Relaxed crystal structures

YRh3C (Pm-3m), relaxed in PBE:
{"group": "Pm-3m", "cell": {"a": 4.172}, "sites": [["Y", "1a", 0, 0, 0], ["Rh", "3c", 0, 0.5, 0.5], ["C", "1b", 0.5, 0.5, 0.5]]}

Co3ZnC (Pm-3m), relaxed in PBE:
{"group": "Pm-3m", "cell": {"a": 3.732}, "sites": [["Zn", "1a", 0, 0, 0], ["Co", "3c", 0, 0.5, 0.5], ["C", "1b", 0.5, 0.5, 0.5]]}
